Relaxed surfaces of BiPd3 (Pmma)

Miller indices refer to the conventional cell with roughly a = 9.4 Å, b = 5.8 Å, c = 5.0 Å. A slab's termination, or an adsorbate's site, needn't be the most stable one. Unless it was free, the lattice is the bulk crystal's, which may come from another functional.

A (100) slab (8 Bi and 24 Pd atoms), relaxed in r2SCAN with the first 16 atoms held:
32
Lattice="5.0236 0 0 0 5.8025 0 0 0 31.0541" pbc="T T F"
Bi 0 0 11.971
Pd 2.512 1.453 11.971
Pd 0 2.901 11.971
Pd 2.512 4.349 11.971
Pd 1.788 0 14.342
Pd 4.234 1.453 14.342
Bi 1.776 2.901 14.342
Pd 4.234 4.35 14.342
Bi 0 0 16.712
Pd 2.512 1.453 16.712
Pd 0 2.901 16.712
Pd 2.512 4.349 16.712
Pd 3.236 0 19.083
Pd 0.789 1.453 19.083
Bi 3.247 2.901 19.083
Pd 0.789 4.35 19.083
Bi 4.963 0 7.188
Pd 2.429 1.474 7.294
Pd 4.979 2.901 7.322
Pd 2.429 4.329 7.294
Pd 3.22 0 9.571
Pd 0.737 1.426 9.608
Bi 3.209 2.901 9.595
Pd 0.737 4.376 9.608
Bi 5.02 0 21.434
Pd 5.006 2.901 21.425
Pd 2.47 1.472 21.472
Pd 2.47 4.331 21.472
Pd 4.258 1.436 23.713
Pd 4.258 4.366 23.713
Pd 1.782 0 23.775
Bi 1.76 2.901 23.862

A (001) slab (12 Bi and 36 Pd atoms), relaxed in r2SCAN with the first 16 atoms held:
48
Lattice="5.8025 0 0 0 9.4823 0 0 0 28.5438" pbc="T T F"
Pd 0 2.371 12.265
Bi 2.901 2.371 12.254
Pd 1.453 0 12.989
Pd 4.349 0 12.989
Pd 1.453 4.741 12.989
Pd 4.349 4.741 12.989
Pd 0 7.112 13.713
Bi 2.901 7.112 13.725
Pd 1.453 2.371 14.712
Pd 4.35 2.371 14.712
Bi 0 0 15.501
Pd 2.901 0 15.501
Bi 0 4.741 15.501
Pd 2.901 4.741 15.501
Pd 1.453 7.112 16.29
Pd 4.35 7.112 16.29
Bi 2.901 2.371 7.271
Pd 0 2.371 7.468
Pd 1.437 0.04 8.069
Pd 4.366 0.04 8.069
Pd 1.437 4.701 8.069
Pd 4.366 4.701 8.069
Pd 0 7.112 8.628
Bi 2.901 7.112 8.562
Pd 1.488 2.371 9.767
Pd 4.315 2.371 9.767
Bi 0 4.781 10.498
Pd 2.901 4.771 10.491
Bi 0 9.442 10.498
Pd 2.901 9.452 10.491
Pd 1.478 7.112 11.237
Pd 4.325 7.112 11.237
Pd 0 2.371 17.278
Bi 2.901 2.371 17.28
Pd 1.435 0.014 18.037
Pd 4.367 0.014 18.037
Pd 1.435 4.727 18.037
Pd 4.367 4.727 18.037
Pd 0 7.112 18.649
Bi 2.901 7.112 18.693
Pd 1.463 2.371 19.741
Pd 4.34 2.371 19.741
Pd 2.901 0.03 20.458
Bi 0 0.054 20.549
Bi 0 4.687 20.549
Pd 2.901 4.711 20.458
Pd 1.466 7.112 21.032
Pd 4.337 7.112 21.032

A (101) slab (12 Bi and 36 Pd atoms), relaxed in r2SCAN with the first 16 atoms held:
48
Lattice="5.8025 0 0 0 10.7308 0 0 0 26.4399" pbc="T T F"
Pd 0 7.121 11.669
Bi 2.901 7.116 11.679
Bi 0 4.19 12.139
Pd 2.901 4.19 12.139
Pd 1.453 9.555 12.139
Pd 4.349 9.555 12.139
Pd 0 1.258 12.609
Bi 2.901 1.263 12.599
Pd 1.453 5.915 13.946
Pd 4.35 5.915 13.946
Pd 1.453 3.014 14.358
Pd 4.349 3.014 14.358
Bi 0 8.379 14.358
Pd 2.901 8.379 14.358
Pd 1.453 0.113 14.771
Pd 4.35 0.113 14.771
Bi 2.901 9.545 7.299
Pd 0 9.467 7.382
Pd 1.416 1.165 7.812
Pd 4.386 1.165 7.812
Bi 0 6.508 7.776
Pd 2.901 6.611 7.805
Bi 2.901 3.577 8.057
Pd 0 3.556 8.214
Pd 1.45 8.262 9.512
Pd 4.353 8.262 9.512
Pd 1.463 5.336 9.883
Pd 4.34 5.336 9.883
Pd 2.901 10.711 9.934
Bi 0 10.715 9.957
Pd 1.486 2.497 10.335
Pd 4.316 2.497 10.335
Pd 0 4.78 16.12
Bi 2.901 4.774 16.117
Bi 0 1.846 16.614
Pd 2.901 1.87 16.563
Pd 1.445 7.185 16.556
Pd 4.358 7.185 16.556
Pd 0 9.624 16.995
Bi 2.901 9.695 17.046
Pd 1.484 3.578 18.312
Pd 4.318 3.578 18.312
Pd 1.447 0.672 18.679
Pd 4.356 0.672 18.679
Pd 2.901 6.051 18.722
Bi 0 6.013 18.814
Pd 1.448 8.46 19.058
Pd 4.355 8.46 19.058

A (221) slab (20 Bi and 60 Pd atoms), relaxed in r2SCAN:
80
Lattice="11.1168 0 0 3.0286 11.2001 0 0 0 24.0405" pbc="T T F"
Bi 6.719 4.389 7.267
Pd 5.886 1.559 7.4
Pd 8.118 10.086 7.375
Bi 3.069 2.257 7.539
Pd 7.442 7.149 7.456
Bi 10.177 7.863 7.542
Pd 5.288 10.683 7.649
Pd 8.652 2.263 7.678
Pd 3.894 5.018 7.722
Pd 9.438 5.026 7.702
Pd 10.837 10.674 7.656
Bi 10.586 0.104 7.756
Pd 4.617 7.843 7.781
Pd 11.39 2.925 7.994
Pd 12.204 5.677 8.006
Pd 12.865 8.569 8.011
Bi 6.577 8.941 9.419
Pd 4.274 0.517 9.478
Pd 5.12 3.286 9.49
Pd 5.911 5.976 9.492
Pd 1.514 1.127 9.743
Pd 2.33 3.842 9.784
Bi 3.037 6.756 9.762
Pd 9.332 9.456 9.794
Pd 3.706 9.634 9.785
Bi 7.111 1.136 9.857
Pd 7.89 3.898 9.857
Pd 8.672 6.667 9.874
Pd 11.357 7.426 10.148
Pd 12.087 10.2 10.122
Pd 9.906 1.762 10.16
Bi 10.682 4.551 10.163
Pd 4.274 4.929 11.632
Pd 4.991 7.809 11.634
Pd 5.793 10.523 11.618
Bi 3.57 2.164 11.713
Bi 0 0 12.02
Pd 5.558 0 12.02
Pd 0.808 2.78 12.023
Pd 1.514 5.6 12.02
Bi 7.073 5.6 12.02
Pd 7.78 8.379 11.963
Pd 13.337 8.42 12.017
Pd 6.365 2.821 12.078
Bi 10.576 9.036 12.328
Pd 8.352 0.677 12.422
Pd 9.155 3.391 12.406
Pd 9.871 6.271 12.409
Pd 2.058 1 13.918
Pd 2.789 3.774 13.893
Bi 3.464 6.649 13.878
Pd 4.24 9.439 13.88
Pd 4.813 1.744 14.247
Pd 5.474 4.533 14.167
Pd 6.255 7.302 14.184
Bi 7.034 10.065 14.183
Pd 10.44 1.566 14.255
Bi 11.109 4.444 14.278
Pd 11.815 7.358 14.256
Pd 12.632 10.073 14.297
Pd 8.235 5.224 14.548
Bi 7.568 2.259 14.622
Pd 9.025 7.915 14.551
Pd 9.872 10.683 14.562
Pd 1.281 2.631 16.03
Pd 1.941 5.523 16.035
Pd 2.755 8.275 16.046
Pd 9.528 3.357 16.26
Pd 4.707 6.174 16.339
Pd 10.251 6.182 16.319
Bi 3.559 11.096 16.285
Pd 3.308 0.526 16.384
Pd 8.857 0.517 16.392
Pd 5.494 8.937 16.363
Bi 3.968 3.337 16.499
Bi 11.077 8.943 16.502
Pd 6.703 4.051 16.584
Pd 8.259 9.641 16.64
Pd 6.028 1.114 16.666
Bi 7.427 6.811 16.773
